Relaxed surfaces of Mg2Ti3Se8 (P213)

Miller indices refer to the conventional cell with roughly a = 10.7 Å. A slab's termination, or an adsorbate's site, needn't be the most stable one. Unless it was free, the lattice is the bulk crystal's, which may come from another functional.

A (100) slab (8 Mg, 32 Se and 12 Ti atoms), relaxed in r2SCAN:
52
Lattice="10.7294 0 0 0 10.7294 0 0 0 23.1766" pbc="T T F"
Se 3.74 4.037 7.119
Se 1.342 1.604 7.343
Se 9.245 9.165 7.281
Se 9.57 4.279 7.468
Se 6.964 6.844 7.451
Se 6.731 1.102 7.721
Se 1.267 6.669 7.712
Se 4.307 9.356 7.717
Mg 3.909 1.505 7.878
Ti 1.358 4.019 7.927
Ti 9.457 6.715 8.031
Ti 6.812 9.293 8.062
Mg 5.274 5.319 8.642
Mg 10.686 0.003 8.709
Ti 6.623 1.336 10.151
Mg 9.376 4.02 10.159
Ti 1.407 6.675 10.205
Ti 4.059 9.445 10.156
Se 6.652 3.846 10.295
Se 1.415 4.112 10.308
Se 3.961 6.794 10.342
Se 1.528 9.301 10.251
Se 9.25 1.336 10.398
Se 9.555 6.755 10.395
Se 6.686 9.404 10.427
Se 4.123 1.178 10.482
Se 4.044 4.04 12.749
Se 6.606 6.543 12.694
Se 1.175 1.39 12.782
Se 6.768 1.429 12.835
Se 1.479 6.701 12.779
Se 9.201 3.937 12.926
Se 4.077 9.211 12.881
Se 9.314 9.477 12.869
Ti 9.323 1.311 12.972
Ti 6.671 4.08 13.021
Ti 4.107 6.701 13.026
Mg 1.353 9.385 13.018
Mg 0.044 5.368 14.467
Mg 5.455 10.683 14.535
Ti 1.273 1.351 15.145
Ti 3.918 3.928 15.115
Ti 9.372 9.384 15.249
Mg 6.82 6.87 15.299
Se 9.462 1.305 15.465
Se 6.422 3.992 15.46
Se 3.999 6.467 15.456
Se 3.766 1.479 15.725
Se 1.159 9.643 15.709
Se 9.387 6.969 15.833
Se 1.485 3.8 15.896
Se 6.99 9.402 16.058
